Relaxed structures from a DFT study of B at the Σ13 (510)[001] symmetric tilt grain boundary in bcc Mo

They can include metastable forms and reference structures, such as a clean host or a free molecule. Learned potentials proposed many of the starting structures, and made any amorphous part.

A periodic cell (1 B and 126 Mo atoms), relaxed in r2SCAN with the first 18 atoms held:
127
Lattice="4.7262 8.0329 0 -4.7262 8.0329 0 0 0 26.3832" pbc="T T T"
Mo -3.151 6.823 0
Mo 0 6.823 0
Mo 3.151 6.823 0
Mo -3.151 9.971 0
Mo 0 9.97 0
Mo 3.151 9.97 0
Mo 0 3.778 1.269
Mo -1.575 11.81 1.269
Mo 1.575 11.81 1.269
Mo 0 0.577 1.606
Mo -1.575 8.61 1.606
Mo 1.575 8.61 1.606
Mo 0 0.577 24.777
Mo -1.575 8.61 24.777
Mo 1.575 8.61 24.777
Mo 0 3.778 25.114
Mo -1.575 11.81 25.114
Mo 1.575 11.81 25.114
Mo -1.575 5.63 2.187
Mo 1.575 5.629 2.186
Mo 0.001 13.662 2.189
Mo -3.15 10.489 2.972
Mo 0.001 10.489 2.973
Mo 3.152 10.49 2.972
Mo -3.15 7.406 3.448
Mo 0.001 7.406 3.449
Mo 3.152 7.407 3.448
Mo 0.001 4.343 4.163
Mo -1.573 12.377 4.163
Mo 1.576 12.376 4.163
Mo 0.001 1.219 4.729
Mo -1.574 9.253 4.733
Mo 1.576 9.253 4.733
Mo -1.574 6.177 5.319
Mo 1.577 6.178 5.319
Mo 0.001 14.209 5.322
Mo -1.575 3.08 5.979
Mo 1.576 3.081 5.978
Mo 0.001 11.114 5.983
Mo -3.149 8.027 6.584
Mo 0.001 8.028 6.585
Mo 3.151 8.027 6.584
Mo 0.001 4.942 7.19
Mo -1.573 12.975 7.19
Mo 1.575 12.976 7.191
Mo 0 1.84 7.831
Mo -1.574 9.878 7.849
Mo 1.575 9.878 7.849
Mo -1.576 6.802 8.436
Mo 1.576 6.803 8.436
Mo 0 14.835 8.439
Mo -1.581 3.681 9.003
Mo 1.581 3.681 9.001
Mo 0 11.715 9.012
Mo -3.141 8.644 9.72
Mo 0 8.645 9.726
Mo 3.141 8.644 9.721
Mo -3.16 5.574 10.204
Mo -0.001 5.564 10.199
Mo 3.159 5.577 10.203
Mo -0.001 2.396 10.917
Mo -1.57 10.431 10.974
Mo 1.566 10.434 10.976
Mo -1.568 7.438 11.572
Mo 1.572 7.439 11.572
Mo 0.002 15.5 11.571
Mo -1.579 4.242 11.911
Mo 1.575 4.245 11.906
Mo -0.009 12.296 11.927
B 0.003 3.012 13.192
Mo -3.144 6.115 13.192
Mo 0.003 6.082 13.193
Mo 3.151 6.116 13.192
Mo 0.003 9.222 13.191
Mo -3.155 9.331 13.191
Mo 3.16 9.333 13.195
Mo -1.57 4.244 14.479
Mo 1.585 4.243 14.474
Mo 0.012 12.296 14.458
Mo -1.564 7.439 14.811
Mo 1.575 7.438 14.811
Mo 0.005 15.501 14.813
Mo -1.562 10.433 15.408
Mo 1.575 10.432 15.409
Mo 0.006 2.396 15.467
Mo -3.155 5.576 16.181
Mo 0.005 5.565 16.186
Mo 3.164 5.574 16.18
Mo -3.137 8.644 16.663
Mo 0.004 8.645 16.657
Mo 3.145 8.643 16.664
Mo -1.576 3.681 17.383
Mo 1.585 3.681 17.382
Mo 0.004 11.715 17.373
Mo -1.572 6.804 17.949
Mo 1.579 6.804 17.949
Mo 0.003 14.837 17.946
Mo -1.572 9.879 18.535
Mo 1.577 9.879 18.534
Mo 0.003 1.841 18.552
Mo 0.003 4.943 19.193
Mo -1.572 12.976 19.192
Mo 1.577 12.976 19.192
Mo -3.147 8.027 19.8
Mo 0.003 8.029 19.798
Mo 3.153 8.027 19.8
Mo -1.572 3.08 20.407
Mo 1.579 3.08 20.407
Mo 0.004 11.114 20.402
Mo -1.572 6.177 21.064
Mo 1.578 6.177 21.065
Mo 0.003 14.209 21.062
Mo -1.573 9.252 21.65
Mo 1.578 9.252 21.65
Mo 0.002 1.218 21.654
Mo 0.002 4.344 22.22
Mo -1.573 12.377 22.22
Mo 1.577 12.377 22.22
Mo -3.149 7.407 22.936
Mo 0.002 7.407 22.935
Mo 3.153 7.407 22.936
Mo -3.148 10.491 23.412
Mo 0.002 10.49 23.411
Mo 3.153 10.491 23.412
Mo -1.574 5.63 24.197
Mo 1.576 5.63 24.198
Mo 0.001 13.662 24.196

A periodic cell (1 B and 125 Mo atoms), relaxed in r2SCAN with the first 18 atoms held:
126
Lattice="4.7262 8.0329 0 -4.7262 8.0329 0 0 0 26.3832" pbc="T T T"
Mo -3.151 6.823 0
Mo 0 6.823 0
Mo 3.151 6.823 0
Mo -3.151 9.971 0
Mo 0 9.97 0
Mo 3.151 9.97 0
Mo 0 3.778 1.269
Mo -1.575 11.81 1.269
Mo 1.575 11.81 1.269
Mo 0 0.577 1.606
Mo -1.575 8.61 1.606
Mo 1.575 8.61 1.606
Mo 0 0.577 24.777
Mo -1.575 8.61 24.777
Mo 1.575 8.61 24.777
Mo 0 3.778 25.114
Mo -1.575 11.81 25.114
Mo 1.575 11.81 25.114
Mo -1.574 5.635 2.213
Mo 1.576 5.635 2.207
Mo -0.001 13.668 2.212
Mo -3.15 10.513 2.997
Mo -0.001 10.508 2.989
Mo 3.151 10.507 2.989
Mo -3.15 7.429 3.468
Mo 0 7.426 3.475
Mo 3.152 7.426 3.476
Mo 0.003 4.368 4.192
Mo -1.577 12.401 4.192
Mo 1.576 12.4 4.189
Mo 0.003 1.254 4.766
Mo -1.576 9.287 4.766
Mo 1.577 9.283 4.762
Mo -1.574 6.212 5.358
Mo 1.576 6.21 5.352
Mo 0 14.245 5.357
Mo -1.574 3.117 6.02
Mo -0.001 11.15 6.02
Mo 1.575 3.128 6.053
Mo -3.151 8.077 6.626
Mo -0.003 8.073 6.628
Mo 3.152 8.073 6.627
Mo 0.001 4.987 7.232
Mo -1.577 13.02 7.231
Mo 1.576 13.014 7.219
Mo 0.005 1.902 7.919
Mo -1.581 9.935 7.918
Mo 1.575 9.923 7.899
Mo -1.584 6.867 8.465
Mo 1.576 6.852 8.459
Mo 0.01 14.901 8.465
Mo -1.568 3.728 9.059
Mo -0.008 11.76 9.058
Mo 1.575 3.752 9.197
Mo -3.151 8.732 9.812
Mo -0.017 8.712 9.781
Mo 3.166 8.714 9.78
Mo -3.153 5.634 10.201
Mo -0.002 5.626 10.235
Mo 3.151 5.629 10.231
Mo 1.572 10.441 11.024
Mo 0.077 2.53 11.146
Mo -1.655 10.563 11.142
Mo 1.576 7.448 11.568
Mo -1.577 7.481 11.598
Mo 0.004 15.516 11.598
B 1.581 4.657 11.684
Mo -1.636 4.261 11.924
Mo 0.049 12.298 11.921
Mo 0.046 6.001 13.116
Mo 3.11 6.008 13.116
Mo -3.149 6.049 13.192
Mo -3.15 9.111 13.232
Mo -0.008 9.192 13.198
Mo 3.161 9.194 13.196
Mo 1.58 4.045 14.036
Mo -1.566 4.19 14.434
Mo 0.002 12.222 14.433
Mo -1.565 7.376 14.786
Mo 1.579 7.351 14.751
Mo -0.002 15.409 14.786
Mo 0.014 2.335 15.325
Mo -1.582 10.368 15.325
Mo 1.579 10.361 15.352
Mo -3.148 5.503 16.147
Mo 0.029 5.473 16.084
Mo 3.129 5.474 16.082
Mo -3.148 8.588 16.609
Mo 0.006 8.578 16.608
Mo 3.151 8.578 16.608
Mo 1.578 3.619 17.235
Mo -1.571 3.622 17.321
Mo 0.001 11.655 17.321
Mo -1.569 6.748 17.901
Mo 1.578 6.734 17.882
Mo -0.002 14.78 17.9
Mo 0.003 1.793 18.485
Mo -1.574 9.827 18.485
Mo 1.578 9.826 18.488
Mo 0.005 4.893 19.132
Mo -1.577 12.927 19.132
Mo 1.577 12.927 19.152
Mo -3.149 7.986 19.759
Mo 0.002 7.983 19.752
Mo 3.152 7.984 19.753
Mo 1.577 3.046 20.343
Mo -1.572 3.043 20.365
Mo 0.002 11.075 20.365
Mo -1.571 6.145 21.025
Mo 1.578 6.143 21.023
Mo 0.001 14.178 21.025
Mo 0.003 1.193 21.621
Mo -1.575 9.226 21.621
Mo 1.577 9.224 21.62
Mo 0.003 4.318 22.187
Mo -1.575 12.351 22.187
Mo 1.577 12.351 22.193
Mo -3.15 7.394 22.914
Mo 0.001 7.392 22.91
Mo 3.152 7.392 22.909
Mo -3.15 10.48 23.391
Mo 0.001 10.477 23.395
Mo 3.152 10.477 23.395
Mo -1.574 5.622 24.169
Mo 1.577 5.621 24.169
Mo 0 13.654 24.169

A periodic cell (126 Mo atoms), relaxed in r2SCAN with the first 18 atoms held:
126
Lattice="4.7262 8.0329 0 -4.7262 8.0329 0 0 0 26.3832" pbc="T T T"
Mo -3.151 6.823 0
Mo 0 6.823 0
Mo 3.151 6.823 0
Mo -3.151 9.971 0
Mo 0 9.97 0
Mo 3.151 9.97 0
Mo 0 3.778 1.269
Mo -1.575 11.81 1.269
Mo 1.575 11.81 1.269
Mo 0 0.577 1.606
Mo -1.575 8.61 1.606
Mo 1.575 8.61 1.606
Mo 0 0.577 24.777
Mo -1.575 8.61 24.777
Mo 1.575 8.61 24.777
Mo 0 3.778 25.114
Mo -1.575 11.81 25.114
Mo 1.575 11.81 25.114
Mo -1.576 5.63 2.193
Mo 1.575 5.63 2.193
Mo 0 13.663 2.193
Mo -3.152 10.492 2.977
Mo -0.001 10.492 2.977
Mo 3.15 10.492 2.977
Mo -3.151 7.409 3.455
Mo 0 7.408 3.455
Mo 3.151 7.409 3.455
Mo -0.002 4.346 4.171
Mo -1.577 12.379 4.171
Mo 1.574 12.379 4.171
Mo -0.001 1.224 4.74
Mo -1.576 9.257 4.741
Mo 1.574 9.257 4.741
Mo -1.577 6.181 5.33
Mo 1.574 6.181 5.33
Mo -0.002 14.214 5.33
Mo -1.578 3.085 5.991
Mo 1.572 3.085 5.991
Mo -0.003 11.118 5.991
Mo -3.153 8.033 6.596
Mo -0.003 8.033 6.596
Mo 3.148 8.033 6.596
Mo -0.003 4.948 7.202
Mo -1.578 12.981 7.202
Mo 1.573 12.981 7.202
Mo -0.004 1.851 7.861
Mo -1.579 9.884 7.861
Mo 1.571 9.884 7.861
Mo -1.579 6.809 8.452
Mo 1.572 6.809 8.452
Mo -0.004 14.842 8.452
Mo -1.58 3.687 9.022
Mo 1.571 3.687 9.022
Mo -0.004 11.719 9.022
Mo -3.155 8.657 9.736
Mo -0.004 8.657 9.736
Mo 3.146 8.657 9.736
Mo -3.156 5.573 10.216
Mo -0.006 5.573 10.216
Mo 3.145 5.573 10.216
Mo -0.008 2.403 10.998
Mo -1.583 10.435 10.998
Mo 1.568 10.436 10.998
Mo -1.576 7.456 11.585
Mo 1.574 7.456 11.585
Mo -0.001 15.489 11.585
Mo -1.586 4.253 11.925
Mo 1.565 4.253 11.925
Mo -0.011 12.287 11.925
Mo -3.15 6.097 13.192
Mo 0.001 6.097 13.192
Mo 3.151 6.097 13.192
Mo -3.152 9.247 13.191
Mo -0.001 9.248 13.191
Mo 3.15 9.247 13.191
Mo -1.565 4.253 14.46
Mo 1.586 4.253 14.46
Mo 0.011 12.287 14.46
Mo -1.57 7.456 14.799
Mo 1.581 7.456 14.799
Mo 0.005 15.489 14.799
Mo 0.008 2.402 15.386
Mo -1.568 10.435 15.386
Mo 1.583 10.435 15.386
Mo -3.145 5.573 16.168
Mo 0.006 5.573 16.168
Mo 3.156 5.573 16.168
Mo -3.147 8.655 16.647
Mo 0.004 8.656 16.647
Mo 3.155 8.655 16.647
Mo -1.571 3.686 17.363
Mo 1.58 3.686 17.363
Mo 0.005 11.719 17.363
Mo -1.572 6.81 17.933
Mo 1.579 6.81 17.933
Mo 0.004 14.843 17.933
Mo 0.003 1.852 18.522
Mo -1.572 9.885 18.522
Mo 1.579 9.885 18.522
Mo 0.003 4.948 19.181
Mo -1.572 12.981 19.181
Mo 1.578 12.981 19.181
Mo -3.147 8.033 19.788
Mo 0.003 8.033 19.788
Mo 3.154 8.033 19.788
Mo -1.572 3.084 20.394
Mo 1.579 3.084 20.394
Mo 0.004 11.117 20.394
Mo -1.572 6.181 21.054
Mo 1.579 6.181 21.054
Mo 0.004 14.214 21.054
Mo 0.003 1.222 21.642
Mo -1.573 9.255 21.642
Mo 1.578 9.255 21.642
Mo 0.002 4.346 22.212
Mo -1.573 12.379 22.212
Mo 1.578 12.379 22.212
Mo -3.148 7.41 22.929
Mo 0.002 7.41 22.929
Mo 3.153 7.41 22.929
Mo -3.149 10.493 23.407
Mo 0.002 10.492 23.407
Mo 3.153 10.492 23.407
Mo -1.574 5.63 24.191
Mo 1.577 5.63 24.191
Mo 0.001 13.663 24.19

A slab (1 B and 126 Mo atoms), relaxed in r2SCAN with the first 18 atoms held:
127
Lattice="4.7262 8.0329 0 -4.7262 8.0329 0 0 0 38.15" pbc="T T F"
Mo -0.001 0.581 16.855
Mo -1.576 8.614 16.855
Mo 1.574 8.614 16.855
Mo -0.001 3.778 17.191
Mo -1.576 11.811 17.191
Mo 1.574 11.811 17.191
Mo -3.152 6.834 18.464
Mo -0.001 6.834 18.464
Mo 3.15 6.834 18.464
Mo -3.152 9.975 18.459
Mo -0.001 9.975 18.459
Mo 3.15 9.975 18.459
Mo -0.001 3.777 19.731
Mo -1.576 11.81 19.731
Mo 1.574 11.81 19.731
Mo -0.001 0.579 20.065
Mo -1.576 8.612 20.065
Mo 1.574 8.612 20.065
Mo -1.576 4.222 6.505
Mo 1.575 4.223 6.505
Mo 0 12.255 6.505
Mo -1.575 7.399 7.108
Mo 1.575 7.398 7.108
Mo -0.001 15.432 7.108
Mo 0 2.53 7.527
Mo -1.576 10.563 7.527
Mo 1.575 10.563 7.527
Mo -3.151 5.581 8.118
Mo 0 5.581 8.119
Mo 3.15 5.581 8.119
Mo -3.151 8.636 8.733
Mo 0 8.636 8.733
Mo 3.151 8.636 8.733
Mo -1.576 3.693 9.407
Mo 1.575 3.693 9.407
Mo 0 11.726 9.407
Mo -1.576 6.797 10.054
Mo 1.575 6.797 10.054
Mo 0 14.83 10.054
Mo 0 1.842 10.616
Mo -1.576 9.875 10.616
Mo 1.575 9.875 10.616
Mo -0.001 4.949 11.225
Mo -1.576 12.982 11.226
Mo 1.575 12.982 11.226
Mo -3.151 8.03 11.87
Mo 0 8.03 11.87
Mo 3.15 8.03 11.87
Mo -1.576 3.089 12.464
Mo 1.575 3.089 12.464
Mo -0.001 11.122 12.464
Mo -1.576 6.182 13.14
Mo 1.575 6.182 13.14
Mo -0.001 14.215 13.14
Mo -0.001 1.229 13.719
Mo -1.576 9.262 13.719
Mo 1.575 9.262 13.719
Mo -0.001 4.35 14.279
Mo -1.576 12.383 14.279
Mo 1.575 12.383 14.279
Mo -3.152 7.413 15.007
Mo -0.001 7.413 15.007
Mo 3.15 7.413 15.007
Mo -3.152 10.496 15.478
Mo -0.001 10.496 15.478
Mo 3.15 10.496 15.478
Mo -1.576 5.632 16.269
Mo 1.575 5.632 16.269
Mo -0.001 13.665 16.269
Mo -1.575 5.63 20.655
Mo 1.575 5.63 20.655
Mo 0 13.663 20.661
Mo -3.15 10.498 21.436
Mo 0.001 10.498 21.439
Mo 3.151 10.498 21.436
Mo -3.15 7.41 21.909
Mo 0.001 7.411 21.911
Mo 3.151 7.41 21.909
Mo 0.002 4.349 22.643
Mo -1.574 12.381 22.639
Mo 1.578 12.381 22.639
Mo 0.002 1.225 23.194
Mo -1.574 9.259 23.199
Mo 1.578 9.259 23.199
Mo -1.573 6.182 23.793
Mo 1.578 6.182 23.793
Mo 0.002 14.216 23.8
Mo -1.572 3.094 24.462
Mo 1.578 3.094 24.462
Mo 0.003 11.127 24.467
Mo -3.146 8.028 25.039
Mo 0.003 8.027 25.039
Mo 3.153 8.028 25.039
Mo 0.004 4.949 25.682
Mo -1.57 12.979 25.678
Mo 1.578 12.979 25.678
Mo 0.004 1.847 26.284
Mo -1.569 9.888 26.304
Mo 1.577 9.888 26.305
Mo -1.571 6.8 26.916
Mo 1.58 6.8 26.916
Mo 0.005 14.829 26.921
Mo -1.591 3.712 27.539
Mo 1.601 3.712 27.538
Mo 0.005 11.734 27.55
Mo -3.131 8.637 28.12
Mo 0.005 8.642 28.115
Mo 3.141 8.637 28.12
Mo -3.15 5.544 28.742
Mo 0.005 5.542 28.741
Mo 3.16 5.544 28.742
Mo 0.005 2.45 29.303
Mo -1.561 10.483 29.447
Mo 1.571 10.483 29.447
Mo -1.565 7.409 30.048
Mo 1.576 7.409 30.048
Mo 0.006 15.479 30.043
Mo -1.547 4.326 30.646
Mo 1.558 4.326 30.646
Mo 0.006 12.463 30.623
Mo 0.005 9.198 31.071
Mo -3.24 9.381 31.124
Mo 3.252 9.381 31.124
B 0.006 2.935 31.578
Mo 0.006 6.072 31.65
Mo -3.136 6.171 31.653
Mo 3.147 6.171 31.653

A slab (1 B and 126 Mo atoms), relaxed in r2SCAN with the first 18 atoms held:
127
Lattice="4.7262 8.0329 0 -4.7262 8.0329 0 0 0 38.15" pbc="T T F"
Mo -0.001 0.581 16.855
Mo -1.576 8.614 16.855
Mo 1.574 8.614 16.855
Mo -0.001 3.778 17.191
Mo -1.576 11.811 17.191
Mo 1.574 11.811 17.191
Mo -3.152 6.834 18.464
Mo -0.001 6.834 18.464
Mo 3.15 6.834 18.464
Mo -3.152 9.975 18.459
Mo -0.001 9.975 18.459
Mo 3.15 9.975 18.459
Mo -0.001 3.777 19.731
Mo -1.576 11.81 19.731
Mo 1.574 11.81 19.731
Mo -0.001 0.579 20.065
Mo -1.576 8.612 20.065
Mo 1.574 8.612 20.065
Mo -1.577 4.215 6.505
Mo 1.573 4.216 6.505
Mo -0.002 12.248 6.505
Mo -1.577 7.393 7.108
Mo 1.573 7.391 7.108
Mo -0.003 15.426 7.108
Mo -0.002 2.524 7.527
Mo -1.577 10.557 7.527
Mo 1.573 10.557 7.527
Mo -3.153 5.575 8.119
Mo -0.002 5.575 8.119
Mo 3.149 5.575 8.119
Mo -3.153 8.63 8.734
Mo -0.002 8.63 8.734
Mo 3.149 8.63 8.734
Mo -1.577 3.687 9.407
Mo 1.573 3.687 9.407
Mo -0.002 11.72 9.407
Mo -1.577 6.791 10.054
Mo 1.573 6.791 10.054
Mo -0.002 14.824 10.054
Mo -0.002 1.837 10.616
Mo -1.577 9.87 10.616
Mo 1.573 9.87 10.616
Mo -0.002 4.944 11.226
Mo -1.577 12.977 11.226
Mo 1.574 12.977 11.226
Mo -3.152 8.026 11.87
Mo -0.002 8.026 11.87
Mo 3.149 8.026 11.87
Mo -1.577 3.085 12.464
Mo 1.574 3.085 12.464
Mo -0.002 11.118 12.464
Mo -1.577 6.178 13.14
Mo 1.574 6.178 13.14
Mo -0.002 14.211 13.14
Mo -0.001 1.226 13.719
Mo -1.577 9.258 13.719
Mo 1.574 9.258 13.719
Mo -0.001 4.348 14.279
Mo -1.577 12.381 14.279
Mo 1.574 12.381 14.279
Mo -3.152 7.411 15.008
Mo -0.001 7.411 15.007
Mo 3.149 7.411 15.007
Mo -3.152 10.494 15.479
Mo -0.001 10.494 15.479
Mo 3.149 10.494 15.479
Mo -1.577 5.631 16.269
Mo 1.574 5.631 16.269
Mo -0.001 13.664 16.268
Mo -1.576 5.63 20.657
Mo 1.574 5.63 20.653
Mo -0.001 13.663 20.657
Mo -3.152 10.499 21.441
Mo -0.001 10.5 21.436
Mo 3.15 10.5 21.436
Mo -3.152 7.411 21.911
Mo -0.002 7.412 21.909
Mo 3.15 7.412 21.909
Mo -0.002 4.351 22.639
Mo -1.576 12.383 22.639
Mo 1.574 12.384 22.641
Mo -0.001 1.228 23.196
Mo -1.576 9.261 23.196
Mo 1.574 9.262 23.202
Mo -1.576 6.186 23.796
Mo 1.574 6.186 23.787
Mo -0.002 14.219 23.796
Mo -1.577 3.097 24.46
Mo 1.574 3.101 24.471
Mo 0 11.13 24.46
Mo -3.152 8.03 25.038
Mo -0.002 8.032 25.036
Mo 3.151 8.032 25.035
Mo -0.005 4.952 25.681
Mo -1.573 12.985 25.681
Mo 1.574 12.981 25.687
Mo 0.002 1.858 26.298
Mo -1.58 9.891 26.298
Mo 1.574 9.888 26.308
Mo -1.582 6.803 26.92
Mo 1.574 6.791 26.886
Mo 0.004 14.836 26.92
Mo -1.578 3.706 27.539
Mo 1.574 3.703 27.548
Mo 0 11.738 27.539
Mo -3.152 8.66 28.12
Mo -0.018 8.661 28.105
Mo 3.166 8.661 28.105
Mo -3.152 5.544 28.754
Mo -0.031 5.538 28.754
Mo 3.179 5.538 28.754
Mo 0.009 2.465 29.434
Mo -1.586 10.498 29.434
Mo 1.574 10.494 29.455
Mo 1.574 7.405 29.882
Mo -1.578 7.43 30.052
Mo 0 15.463 30.052
Mo -1.587 4.36 30.616
Mo 1.574 4.433 30.616
Mo 0.01 12.393 30.616
Mo 0.072 9.148 31.134
Mo 3.076 9.148 31.134
Mo -3.152 9.386 31.058
Mo -3.152 6.047 31.657
Mo 0.057 6.212 31.709
Mo 3.092 6.211 31.709
B 1.574 7.817 32.119

A slab (1 B and 125 Mo atoms), relaxed in r2SCAN with the first 18 atoms held:
126
Lattice="4.7262 8.0329 0 -4.7262 8.0329 0 0 0 38.15" pbc="T T F"
Mo -0.001 0.581 16.855
Mo -1.576 8.614 16.855
Mo 1.574 8.614 16.855
Mo -0.001 3.778 17.191
Mo -1.576 11.811 17.191
Mo 1.574 11.811 17.191
Mo -3.152 6.834 18.464
Mo -0.001 6.834 18.464
Mo 3.15 6.834 18.464
Mo -3.152 9.975 18.459
Mo -0.001 9.975 18.459
Mo 3.15 9.975 18.459
Mo -0.001 3.777 19.731
Mo -1.576 11.81 19.731
Mo 1.574 11.81 19.731
Mo -0.001 0.579 20.065
Mo -1.576 8.612 20.065
Mo 1.574 8.612 20.065
Mo -1.576 4.219 6.505
Mo 1.575 4.22 6.505
Mo -0.001 12.252 6.505
Mo -1.575 7.397 7.108
Mo 1.575 7.394 7.108
Mo -0.002 15.43 7.108
Mo -0.001 2.528 7.527
Mo -1.576 10.561 7.527
Mo 1.575 10.561 7.527
Mo -3.151 5.579 8.118
Mo -0.001 5.579 8.118
Mo 3.15 5.579 8.119
Mo -3.151 8.633 8.733
Mo -0.001 8.633 8.733
Mo 3.15 8.633 8.733
Mo -1.576 3.691 9.407
Mo 1.575 3.691 9.407
Mo 0 11.723 9.407
Mo -1.576 6.795 10.054
Mo 1.575 6.795 10.054
Mo -0.001 14.828 10.054
Mo -0.001 1.84 10.616
Mo -1.576 9.873 10.616
Mo 1.575 9.873 10.616
Mo -0.001 4.947 11.225
Mo -1.576 12.98 11.225
Mo 1.575 12.98 11.225
Mo -3.151 8.029 11.87
Mo -0.001 8.029 11.87
Mo 3.15 8.029 11.87
Mo -1.576 3.087 12.464
Mo 1.575 3.088 12.464
Mo -0.001 11.12 12.464
Mo -1.576 6.18 13.14
Mo 1.575 6.18 13.14
Mo -0.001 14.213 13.14
Mo -0.001 1.227 13.718
Mo -1.576 9.26 13.718
Mo 1.575 9.26 13.719
Mo -0.001 4.349 14.279
Mo -1.576 12.382 14.279
Mo 1.575 12.382 14.279
Mo -3.152 7.412 15.007
Mo -0.001 7.412 15.007
Mo 3.15 7.412 15.007
Mo -3.151 10.495 15.478
Mo -0.001 10.495 15.479
Mo 3.15 10.495 15.478
Mo -1.576 5.632 16.268
Mo 1.574 5.632 16.268
Mo -0.001 13.665 16.268
Mo -1.576 5.63 20.655
Mo 1.575 5.63 20.655
Mo -0.001 13.663 20.655
Mo -3.151 10.498 21.437
Mo -0.001 10.497 21.436
Mo 3.15 10.498 21.437
Mo -3.151 7.41 21.91
Mo -0.001 7.409 21.909
Mo 3.15 7.41 21.91
Mo 0 4.348 22.639
Mo -1.576 12.381 22.638
Mo 1.576 12.381 22.638
Mo 0 1.227 23.194
Mo -1.576 9.258 23.199
Mo 1.575 9.258 23.199
Mo -1.576 6.182 23.796
Mo 1.575 6.182 23.796
Mo 0 14.216 23.794
Mo -1.576 3.093 24.462
Mo 1.576 3.093 24.462
Mo 0 11.128 24.462
Mo -3.151 8.027 25.037
Mo 0 8.026 25.03
Mo 3.15 8.027 25.037
Mo 0 4.943 25.682
Mo -1.575 12.98 25.679
Mo 1.575 12.979 25.679
Mo 0 1.854 26.299
Mo -1.576 9.887 26.303
Mo 1.576 9.887 26.303
Mo -1.579 6.801 26.91
Mo 1.579 6.801 26.91
Mo 0 14.831 26.922
Mo -1.58 3.695 27.538
Mo 1.58 3.695 27.538
Mo 0 11.727 27.541
Mo -3.152 8.649 28.109
Mo 0 8.636 28.102
Mo 3.152 8.649 28.109
Mo -3.145 5.539 28.746
Mo 0 5.542 28.707
Mo 3.146 5.539 28.746
Mo 0 2.45 29.447
Mo -1.572 10.48 29.431
Mo 1.572 10.48 29.431
Mo -1.546 7.418 30.035
Mo 1.547 7.418 30.035
Mo 0 15.463 30.05
Mo -1.549 4.413 30.601
Mo 1.55 4.412 30.601
Mo 0.001 12.413 30.606
B 0.001 5.979 31.018
Mo 0 9.307 31.037
Mo -3.161 9.24 31.061
Mo 3.161 9.239 31.061
Mo -3.165 6.102 31.63
Mo 3.167 6.102 31.63

A slab (126 Mo atoms), relaxed in r2SCAN with the first 18 atoms held:
126
Lattice="4.7262 8.0329 0 -4.7262 8.0329 0 0 0 38.15" pbc="T T F"
Mo -0.001 0.581 16.855
Mo -1.576 8.614 16.855
Mo 1.574 8.614 16.855
Mo -0.001 3.778 17.191
Mo -1.576 11.811 17.191
Mo 1.574 11.811 17.191
Mo -3.152 6.834 18.464
Mo -0.001 6.834 18.464
Mo 3.15 6.834 18.464
Mo -3.152 9.975 18.459
Mo -0.001 9.975 18.459
Mo 3.15 9.975 18.459
Mo -0.001 3.777 19.731
Mo -1.576 11.81 19.731
Mo 1.574 11.81 19.731
Mo -0.001 0.579 20.065
Mo -1.576 8.612 20.065
Mo 1.574 8.612 20.065
Mo -1.576 4.219 6.506
Mo 1.574 4.22 6.506
Mo -0.001 12.252 6.506
Mo -1.576 7.397 7.108
Mo 1.574 7.397 7.108
Mo -0.001 15.429 7.108
Mo -0.001 2.528 7.527
Mo -1.576 10.561 7.527
Mo 1.574 10.561 7.527
Mo -3.152 5.578 8.119
Mo -0.001 5.579 8.119
Mo 3.15 5.578 8.119
Mo -3.152 8.633 8.734
Mo -0.001 8.633 8.734
Mo 3.15 8.633 8.734
Mo -1.576 3.691 9.407
Mo 1.574 3.691 9.407
Mo -0.001 11.723 9.407
Mo -1.576 6.794 10.054
Mo 1.574 6.794 10.054
Mo -0.001 14.827 10.054
Mo -0.001 1.84 10.616
Mo -1.576 9.873 10.616
Mo 1.574 9.873 10.616
Mo -0.001 4.947 11.226
Mo -1.576 12.98 11.226
Mo 1.574 12.98 11.226
Mo -3.152 8.028 11.87
Mo -0.001 8.028 11.87
Mo 3.15 8.028 11.87
Mo -1.576 3.087 12.464
Mo 1.574 3.087 12.464
Mo -0.001 11.12 12.464
Mo -1.576 6.18 13.14
Mo 1.574 6.18 13.14
Mo -0.001 14.213 13.14
Mo -0.001 1.227 13.719
Mo -1.576 9.26 13.719
Mo 1.574 9.26 13.719
Mo -0.001 4.349 14.28
Mo -1.576 12.382 14.28
Mo 1.574 12.382 14.28
Mo -3.152 7.412 15.007
Mo -0.001 7.412 15.007
Mo 3.15 7.412 15.007
Mo -3.152 10.495 15.478
Mo -0.001 10.495 15.478
Mo 3.15 10.495 15.478
Mo -1.576 5.632 16.269
Mo 1.575 5.632 16.269
Mo -0.001 13.665 16.269
Mo -1.575 5.63 20.657
Mo 1.575 5.63 20.657
Mo 0 13.663 20.657
Mo -3.15 10.499 21.437
Mo 0.001 10.499 21.437
Mo 3.151 10.499 21.437
Mo -3.15 7.411 21.91
Mo 0.001 7.411 21.909
Mo 3.151 7.411 21.91
Mo 0.002 4.349 22.64
Mo -1.574 12.382 22.64
Mo 1.577 12.382 22.64
Mo 0.002 1.228 23.199
Mo -1.574 9.261 23.199
Mo 1.577 9.261 23.199
Mo -1.573 6.185 23.797
Mo 1.578 6.185 23.797
Mo 0.002 14.218 23.797
Mo -1.572 3.098 24.465
Mo 1.578 3.098 24.465
Mo 0.003 11.131 24.465
Mo -3.148 8.03 25.034
Mo 0.003 8.03 25.034
Mo 3.154 8.03 25.034
Mo 0.004 4.949 25.68
Mo -1.572 12.982 25.68
Mo 1.579 12.982 25.68
Mo 0.004 1.856 26.301
Mo -1.571 9.889 26.3
Mo 1.579 9.889 26.3
Mo -1.571 6.799 26.915
Mo 1.58 6.799 26.915
Mo 0.004 14.832 26.915
Mo -1.57 3.702 27.545
Mo 1.58 3.702 27.545
Mo 0.005 11.735 27.545
Mo -3.146 8.652 28.105
Mo 0.005 8.652 28.105
Mo 3.156 8.652 28.105
Mo -3.145 5.547 28.745
Mo 0.005 5.547 28.745
Mo 3.156 5.547 28.745
Mo 0.005 2.457 29.434
Mo -1.57 10.49 29.432
Mo 1.581 10.49 29.432
Mo -1.57 7.434 30.032
Mo 1.581 7.434 30.032
Mo 0.006 15.467 30.032
Mo -1.569 4.39 30.625
Mo 1.582 4.39 30.625
Mo 0.006 12.423 30.625
Mo -3.143 9.247 31.054
Mo 3.157 9.247 31.054
Mo 0.007 9.251 31.053
Mo -3.145 6.085 31.649
Mo 0.007 6.085 31.649
Mo 3.159 6.085 31.649
